Relaxed structures: Li2PbPBi

In Li2PbPBi, every P atom was replaced by N or Sb. Each began in the structure of Li2PbPBi, and the atoms and the lattice relaxed within its symmetry.

Li2PbPBi (P4mm), unstable to distortion according to a learned potential, relaxed in PBEsol (Quantum ESPRESSO):
{"group": "P4mm", "cell": {"a": 3.742, "c": 8.518}, "sites": [["Bi", "1b", 0.5, 0.5, 0.3389], ["Li", "2c", 0, 0.5, 0.6116], ["P", "1a", 0, 0, 0.8016], ["Pb", "1b", 0.5, 0.5, 0.9365]]}
